Relaxed crystal structures

ScHfRh2 (Fm-3m), relaxed in r2SCAN:
{"group": "Fm-3m", "cell": {"a": 6.468}, "sites": [["Sc", "4a", 0, 0, 0], ["Hf", "4b", 0.5, 0.5, 0.5], ["Rh", "8c", 0.25, 0.25, 0.25]]}

ScHf4N4 (I4/m), relaxed in r2SCAN:
{"group": "I4/m", "cell": {"a": 7.184, "c": 4.498}, "sites": [["Sc", "2a", 0, 0, 0], ["Hf", "8h", 0.1897, 0.3897, 0], ["N", "8h", 0.0994, 0.6976, 0]]}

ScSi (Pnma), relaxed in r2SCAN:
{"group": "Pnma", "cell": {"a": 7.393, "b": 3.662, "c": 5.336}, "sites": [["Sc", "4c", 0.1803, 0.25, 0.1178], ["Si", "4c", 0.0396, 0.25, 0.6368]]}
